Relaxed crystal structures

LaNiAs2 (I-4m2), relaxed in r2SCAN+rVV10:
{"group": "I-4m2", "cell": {"a": 4.12, "c": 9.557}, "sites": [["La", "2a", 0, 0, 0], ["Ni", "2c", 0, 0.5, 0.25], ["As", "4e", 0, 0, 0.3645]]}

LaNiAs2 (P4/nmm), relaxed in r2SCAN+rVV10:
{"group": "P4/nmm", "origin": 2, "cell": {"a": 3.995, "c": 10.125}, "sites": [["La", "2c", 0.25, 0.25, 0.2409], ["Ni", "2b", 0.75, 0.25, 0.5], ["As", "2a", 0.75, 0.25, 0], ["As", "2c", 0.25, 0.25, 0.6239]]}

La2NiGa (P21/m), relaxed in r2SCAN+rVV10:
{"group": "P2_1/m", "cell": {"a": 5.279, "b": 4.45, "c": 8.433, "beta": 96.99}, "sites": [["La", "2e", 0.2165, 0.25, 0.4515], ["La", "2e", 0.739, 0.25, 0.9004], ["Ni", "2e", 0.1798, 0.25, 0.7989], ["Ga", "2e", 0.6867, 0.25, 0.2609]]}

La2NiGa (Amm2), relaxed in r2SCAN+rVV10:
{"group": "Amm2", "cell": {"a": 4.291, "b": 4.699, "c": 9.777}, "sites": [["La", "2a", 0, 0, 0.14], ["La", "2b", 0.5, 0, 0.8343], ["Ni", "2a", 0, 0, 0.4179], ["Ga", "2b", 0.5, 0, 0.5277]]}

LaMg2Ni (Cmcm), relaxed in r2SCAN+rVV10:
{"group": "Cmcm", "cell": {"a": 4.284, "b": 10.049, "c": 8.198}, "sites": [["La", "4c", 0, 0.0556, 0.25], ["Mg", "8f", 0, 0.3429, 0.0546], ["Ni", "4c", 0, 0.7815, 0.25]]}

Ba2NiZn (P63/mmc), relaxed in r2SCAN+rVV10:
{"group": "P6_3/mmc", "cell": {"a": 4.361, "c": 16.943}, "sites": [["Ba", "4f", "1/3", "2/3", 0.6246], ["Ni", "2b", 0, 0, 0.25], ["Zn", "2c", "1/3", "2/3", 0.25]]}
